Relaxed structures from a DFT study of atomic P on the stepped Mo(321) surface; 1.8 P atoms/nm²

They can include metastable forms, forms that only their symmetry keeps from distorting, and reference structures, such as a clean host or a free molecule. Many lattices were held, and may come from another functional. Learned potentials proposed many of the starting structures, and made any amorphous part.

A slab (39 Mo and 1 P atoms), relaxed in rev-vdW-DF2 with the first 12 atoms held:
40
Lattice="8.1806 0 0 -3.6358 6.802 0 0 0 23.6" pbc="T T F"
Mo 0.909 1.943 5.5
Mo 3.636 1.943 5.5
Mo 6.363 1.943 5.5
Mo 0 4.373 6.341
Mo 2.727 4.373 6.341
Mo 5.454 4.373 6.341
Mo 0 0 7.183
Mo 2.727 0 7.183
Mo 5.454 0 7.183
Mo -0.909 2.429 8.025
Mo 1.818 2.429 8.025
Mo 4.545 2.429 8.025
Mo -1.848 4.848 8.806
Mo 0.877 4.844 8.809
Mo 3.608 4.845 8.8
Mo 0.882 0.466 9.684
Mo 3.607 0.472 9.683
Mo 6.338 0.471 9.678
Mo -0.021 2.911 10.528
Mo 2.716 2.904 10.523
Mo 5.442 2.912 10.526
Mo 1.815 5.328 11.339
Mo -0.908 5.348 11.39
Mo 4.551 5.335 11.381
Mo 1.818 0.983 12.238
Mo 4.56 0.962 12.236
Mo 7.288 0.97 12.215
Mo 0.917 3.423 13.04
Mo 3.65 3.375 13.052
Mo 6.369 3.364 13.079
Mo 2.654 5.806 13.824
Mo -0.055 5.818 13.917
Mo -2.736 5.823 13.952
Mo 2.68 1.466 14.643
Mo -0.051 1.443 14.713
Mo 5.394 1.371 14.695
Mo -0.932 3.831 15.411
Mo 1.736 3.873 15.396
Mo 4.528 3.878 15.397
P 3.828 6.228 15.984

A slab (39 Mo and 1 P atoms), relaxed in rev-vdW-DF2 with the first 12 atoms held:
40
Lattice="8.1806 0 0 -3.6358 6.802 0 0 0 23.6" pbc="T T F"
Mo 0.909 1.943 5.5
Mo 3.636 1.943 5.5
Mo 6.363 1.943 5.5
Mo 0 4.373 6.341
Mo 2.727 4.373 6.341
Mo 5.454 4.373 6.341
Mo 0 0 7.183
Mo 2.727 0 7.183
Mo 5.454 0 7.183
Mo -0.909 2.429 8.025
Mo 1.818 2.429 8.025
Mo 4.545 2.429 8.025
Mo 0.885 4.846 8.805
Mo 3.606 4.848 8.807
Mo -1.846 4.851 8.822
Mo 0.874 0.472 9.696
Mo 3.614 0.477 9.675
Mo 6.333 0.468 9.687
Mo -0.01 2.904 10.514
Mo 2.713 2.912 10.527
Mo 5.43 2.912 10.522
Mo -0.916 5.337 11.315
Mo 1.823 5.345 11.395
Mo 4.532 5.355 11.395
Mo 1.849 0.947 12.231
Mo 4.573 0.971 12.243
Mo 7.289 0.986 12.221
Mo 3.627 3.408 13.04
Mo 6.333 3.392 13.022
Mo 0.926 3.373 13.057
Mo -0.101 5.722 13.798
Mo -2.794 5.833 13.921
Mo 2.675 5.95 14.048
Mo -0.015 1.466 14.62
Mo 2.814 1.444 14.651
P 5.498 1.512 14.695
Mo 4.509 3.847 15.349
Mo -1.018 3.796 15.424
Mo 1.716 3.911 15.45
Mo 0.735 6.116 15.993

A slab (39 Mo and 1 P atoms), relaxed in rev-vdW-DF2 with the first 12 atoms held:
40
Lattice="8.1806 0 0 -3.6358 6.802 0 0 0 23.6" pbc="T T F"
Mo 0.909 1.943 5.5
Mo 3.636 1.943 5.5
Mo 6.363 1.943 5.5
Mo 0 4.373 6.341
Mo 2.727 4.373 6.341
Mo 5.454 4.373 6.341
Mo 0 0 7.183
Mo 2.727 0 7.183
Mo 5.454 0 7.183
Mo -0.909 2.429 8.025
Mo 1.818 2.429 8.025
Mo 4.545 2.429 8.025
Mo -1.847 4.845 8.801
Mo 0.874 4.845 8.82
Mo 3.602 4.845 8.8
Mo 0.888 0.478 9.674
Mo 3.615 0.469 9.683
Mo 6.336 0.473 9.682
Mo -0.015 2.917 10.524
Mo 2.713 2.901 10.523
Mo 5.449 2.896 10.527
Mo 4.538 5.323 11.319
Mo -0.893 5.347 11.391
Mo 1.814 5.345 11.378
Mo 1.837 0.996 12.202
Mo 7.285 0.968 12.22
Mo 4.558 0.966 12.255
Mo 3.644 3.4 13.039
Mo -1.794 3.382 13.068
Mo 0.936 3.409 13.059
P -2.897 5.75 13.576
Mo 2.689 5.829 13.925
Mo -0.056 5.817 13.96
Mo -0.017 1.394 14.658
Mo 2.701 1.445 14.713
Mo 5.399 1.432 14.693
Mo 4.507 3.868 15.319
Mo -0.892 3.841 15.418
Mo 1.772 3.848 15.413
Mo -2.293 6.229 15.725

A slab (39 Mo and 1 P atoms), relaxed in rev-vdW-DF2 with the first 12 atoms held:
40
Lattice="8.1806 0 0 -3.6358 6.802 0 0 0 23.6" pbc="T T F"
Mo 0.909 1.943 5.5
Mo 3.636 1.943 5.5
Mo 6.363 1.943 5.5
Mo 0 4.373 6.341
Mo 2.727 4.373 6.341
Mo 5.454 4.373 6.341
Mo 0 0 7.183
Mo 2.727 0 7.183
Mo 5.454 0 7.183
Mo -0.909 2.429 8.025
Mo 1.818 2.429 8.025
Mo 4.545 2.429 8.025
Mo 0.866 4.839 8.805
Mo -1.853 4.851 8.803
Mo 3.61 4.858 8.806
Mo 0.888 0.476 9.672
Mo 3.609 0.471 9.695
Mo 6.343 0.472 9.677
Mo -0.021 2.925 10.512
Mo 2.712 2.932 10.512
Mo 5.428 2.911 10.522
P 1.778 5.299 11.202
Mo 4.558 5.34 11.359
Mo -0.941 5.355 11.367
Mo 4.541 0.943 12.198
Mo 1.829 0.987 12.227
Mo 7.289 0.991 12.181
Mo 0.898 3.432 12.991
Mo 3.668 3.346 13.055
Mo -1.808 3.404 13.057
Mo 2.653 5.817 13.708
Mo -2.779 5.822 13.939
Mo -0.108 5.839 13.929
Mo -0.082 1.412 14.67
Mo 2.658 1.436 14.663
Mo 5.384 1.431 14.683
Mo 1.739 3.868 15.325
Mo -0.949 3.829 15.386
Mo 4.454 3.929 15.409
Mo 3.272 6.283 15.973

A slab (39 Mo and 1 P atoms), relaxed in rev-vdW-DF2 with the first 12 atoms held:
40
Lattice="8.1806 0 0 -3.6358 6.802 0 0 0 23.6" pbc="T T F"
Mo 0.909 1.943 5.5
Mo 3.636 1.943 5.5
Mo 6.363 1.943 5.5
Mo 0 4.373 6.341
Mo 2.727 4.373 6.341
Mo 5.454 4.373 6.341
Mo 0 0 7.183
Mo 2.727 0 7.183
Mo 5.454 0 7.183
Mo -0.909 2.429 8.025
Mo 1.818 2.429 8.025
Mo 4.545 2.429 8.025
Mo -1.848 4.846 8.815
Mo 0.881 4.844 8.806
Mo 3.607 4.846 8.803
Mo 0.882 0.469 9.687
Mo 3.609 0.468 9.664
Mo 6.335 0.46 9.679
Mo -0.01 2.902 10.522
Mo 2.722 2.912 10.532
Mo 5.441 2.9 10.512
Mo -0.929 5.328 11.323
Mo 1.838 5.343 11.359
Mo 4.54 5.348 11.37
Mo 4.557 0.947 12.203
Mo 1.842 0.959 12.211
Mo 7.292 0.987 12.234
P 0.987 3.33 12.945
Mo 3.651 3.383 13.037
Mo 6.337 3.396 13.018
Mo -0.042 5.767 13.789
Mo -2.769 5.818 13.912
Mo 2.743 5.848 13.944
Mo -0.035 1.456 14.597
Mo 2.722 1.345 14.705
Mo 5.392 1.386 14.703
Mo 1.771 3.876 15.236
Mo -1.034 3.839 15.324
Mo 4.463 3.796 15.414
Mo 0.68 6.234 16.026

A slab (39 Mo and 1 P atoms), relaxed in rev-vdW-DF2 with the first 12 atoms held:
40
Lattice="8.1806 0 0 -3.6358 6.802 0 0 0 23.6" pbc="T T F"
Mo 0.909 1.943 5.5
Mo 3.636 1.943 5.5
Mo 6.363 1.943 5.5
Mo 0 4.373 6.341
Mo 2.727 4.373 6.341
Mo 5.454 4.373 6.341
Mo 0 0 7.183
Mo 2.727 0 7.183
Mo 5.454 0 7.183
Mo -0.909 2.429 8.025
Mo 1.818 2.429 8.025
Mo 4.545 2.429 8.025
Mo -1.847 4.846 8.816
Mo 3.614 4.834 8.832
Mo 0.881 4.857 8.803
Mo 6.316 0.447 9.636
Mo 0.903 0.467 9.682
Mo 3.614 0.465 9.692
Mo 2.733 2.91 10.53
Mo 5.432 2.92 10.538
Mo 0.024 2.951 10.496
Mo -0.915 5.326 11.407
Mo 1.822 5.319 11.429
Mo 4.537 5.374 11.421
P 7.305 1.036 11.758
Mo 1.827 0.949 12.213
Mo 4.571 0.923 12.261
Mo 6.363 3.307 13.009
Mo 3.657 3.338 13.081
Mo 0.934 3.373 13.075
Mo 2.666 5.723 13.946
Mo -2.641 5.592 14.024
Mo -0.026 5.768 13.959
Mo -0.371 1.089 14.092
Mo 2.561 1.352 14.681
Mo 5.2 1.364 14.789
Mo -0.954 3.622 15.389
Mo 4.496 3.704 15.47
Mo 1.816 3.857 15.467
Mo 0.543 1.787 16.242

A slab (39 Mo and 1 P atoms), relaxed in rev-vdW-DF2 with the first 12 atoms held:
40
Lattice="8.1806 0 0 -3.6358 6.802 0 0 0 23.6" pbc="T T F"
Mo 0.909 1.943 5.5
Mo 3.636 1.943 5.5
Mo 6.363 1.943 5.5
Mo 0 4.373 6.341
Mo 2.727 4.373 6.341
Mo 5.454 4.373 6.341
Mo 0 0 7.183
Mo 2.727 0 7.183
Mo 5.454 0 7.183
Mo -0.909 2.429 8.025
Mo 1.818 2.429 8.025
Mo 4.545 2.429 8.025
Mo 0.879 4.847 8.826
Mo 3.608 4.847 8.799
Mo -1.847 4.851 8.81
Mo 0.882 0.463 9.697
Mo 3.605 0.48 9.677
Mo 6.336 0.466 9.671
Mo -0.017 2.912 10.517
Mo 2.719 2.905 10.518
Mo 5.444 2.921 10.525
Mo 1.818 5.335 11.344
Mo -0.902 5.34 11.397
Mo 4.544 5.341 11.377
Mo 1.82 0.975 12.232
Mo 4.554 0.956 12.213
Mo 7.278 0.961 12.221
Mo 0.903 3.4 13.03
Mo 3.636 3.397 13.024
Mo 6.379 3.358 13.074
Mo -2.722 5.827 13.94
Mo -0.06 5.814 13.945
Mo 2.675 5.86 13.903
P 5.253 1.379 14.637
Mo 2.666 1.48 14.624
Mo -0.053 1.392 14.69
Mo -0.922 3.791 15.395
Mo 1.702 3.864 15.377
Mo 4.479 3.93 15.384
Mo 3.602 6.182 16.11

A slab (39 Mo and 1 P atoms), relaxed in rev-vdW-DF2 with the first 12 atoms held:
40
Lattice="8.1806 0 0 -3.6358 6.802 0 0 0 23.6" pbc="T T F"
Mo 0.909 1.943 5.5
Mo 3.636 1.943 5.5
Mo 6.363 1.943 5.5
Mo 0 4.373 6.341
Mo 2.727 4.373 6.341
Mo 5.454 4.373 6.341
Mo 0 0 7.183
Mo 2.727 0 7.183
Mo 5.454 0 7.183
Mo -0.909 2.429 8.025
Mo 1.818 2.429 8.025
Mo 4.545 2.429 8.025
Mo -1.845 4.848 8.808
Mo 0.879 4.846 8.822
Mo 3.61 4.845 8.802
Mo 0.885 0.474 9.693
Mo 3.602 0.474 9.692
Mo 6.336 0.474 9.668
Mo -0.02 2.913 10.539
Mo 2.717 2.913 10.511
Mo 5.441 2.908 10.518
Mo 1.809 5.331 11.333
Mo 4.553 5.348 11.366
Mo -0.912 5.355 11.386
Mo 1.841 0.98 12.25
Mo 4.561 0.955 12.23
Mo 7.282 0.966 12.216
Mo 3.648 3.383 13.013
Mo 0.912 3.413 13.05
Mo 6.361 3.398 13.067
Mo 2.688 5.816 13.816
Mo -0.047 5.825 13.947
Mo -2.732 5.825 13.993
Mo -0.047 1.434 14.706
Mo 5.452 1.444 14.733
Mo 2.71 1.461 14.683
Mo 1.82 3.862 15.33
Mo -1 3.835 15.366
P 4.521 3.826 15.389
Mo 3.541 6.319 16
